Relaxed crystal structures

CuMg2InSe4 (Cm), relaxed in r2SCAN:
{"group": "Cm", "cell": {"a": 15.324, "b": 4.175, "c": 7.221, "beta": 118.17}, "sites": [["Cu", "2a", 0, 0, 0], ["Mg", "2a", 0.2474, 0, 0.5872], ["Mg", "2a", 0.7428, 0, 0.0987], ["In", "2a", 0.4903, 0, 0.5178], ["Se", "2a", 0.1813, 0, 0.1946], ["Se", "2a", 0.4376, 0, 0.8078], ["Se", "2a", 0.6847, 0, 0.6998], ["Se", "2a", 0.9368, 0, 0.2618]]}

CuMg2InSe4 (I-42m), relaxed in r2SCAN:
{"group": "I-42m", "cell": {"a": 5.89, "c": 11.732}, "sites": [["Cu", "2a", 0, 0, 0], ["In", "2b", 0, 0, 0.5], ["Mg", "4d", 0, 0.5, 0.25], ["Se", "8i", 0.2379, 0.2379, 0.122]]}

Li2In2GeSe6 (Cc), relaxed in r2SCAN:
{"group": "Cc", "cell": {"a": 12.868, "b": 7.54, "c": 12.783, "beta": 109.79}, "sites": [["Li", "4a", 0, 0.1017, 0], ["Li", "4a", 0.2078, 0.2917, 0.6644], ["In", "4a", 0.0195, 0.409, 0.311], ["In", "4a", 0.3446, 0.0694, 0.0071], ["Ge", "4a", 0.2724, 0.2324, 0.2499], ["Se", "4a", 0.0147, 0.2558, 0.4925], ["Se", "4a", 0.1972, 0.2581, 0.0569], ["Se", "4a", 0.2022, 0.9783, 0.3051], ["Se", "4a", 0.2239, 0.4847, 0.3303], ["Se", "4a", 0.3951, 0.2259, 0.6213], ["Se", "4a", 0.4647, 0.2473, 0.3045]]}

Ag2In2GeSe6 (Cc), relaxed in r2SCAN:
{"group": "Cc", "cell": {"a": 12.88, "b": 7.589, "c": 12.826, "beta": 109.44}, "sites": [["Ag", "4a", 0, 0.0924, 0], ["Ag", "4a", 0.2008, 0.2899, 0.6594], ["In", "4a", 0.0183, 0.4067, 0.3062], ["In", "4a", 0.3403, 0.0636, 0.0045], ["Ge", "4a", 0.272, 0.2333, 0.2476], ["Se", "4a", 0.0107, 0.2595, 0.4891], ["Se", "4a", 0.1979, 0.2613, 0.0556], ["Se", "4a", 0.1966, 0.9878, 0.305], ["Se", "4a", 0.2232, 0.4842, 0.3284], ["Se", "4a", 0.392, 0.2306, 0.6184], ["Se", "4a", 0.4636, 0.2441, 0.2968]]}

Ag2InBSe4 (I-4), relaxed in r2SCAN:
{"group": "I-4", "cell": {"a": 5.929, "c": 10.691}, "sites": [["Ag", "2a", 0, 0, 0], ["Ag", "2c", 0, 0.5, 0.25], ["In", "2b", 0, 0, 0.5], ["B", "2d", 0, 0.5, 0.75], ["Se", "8g", 0.2073, 0.2938, 0.8573]]}

CuHg2InSe4 (Cm), relaxed in r2SCAN:
{"group": "Cm", "cell": {"a": 15.748, "b": 4.225, "c": 7.301, "beta": 117.47}, "sites": [["Cu", "2a", 0, 0, 0], ["Hg", "2a", 0.2424, 0, 0.8778], ["Hg", "2a", 0.738, 0, 0.4196], ["In", "2a", 0.4926, 0, 0.4684], ["Se", "2a", 0.0508, 0, 0.7224], ["Se", "2a", 0.3067, 0, 0.2943], ["Se", "2a", 0.5506, 0, 0.1854], ["Se", "2a", 0.8269, 0, 0.8216]]}

CuHg2InSe4 (I-42m), relaxed in r2SCAN:
{"group": "I-42m", "cell": {"a": 5.958, "c": 12.156}, "sites": [["Cu", "2a", 0, 0, 0], ["In", "2b", 0, 0, 0.5], ["Hg", "4d", 0, 0.5, 0.25], ["Se", "8i", 0.2353, 0.2353, 0.1141]]}
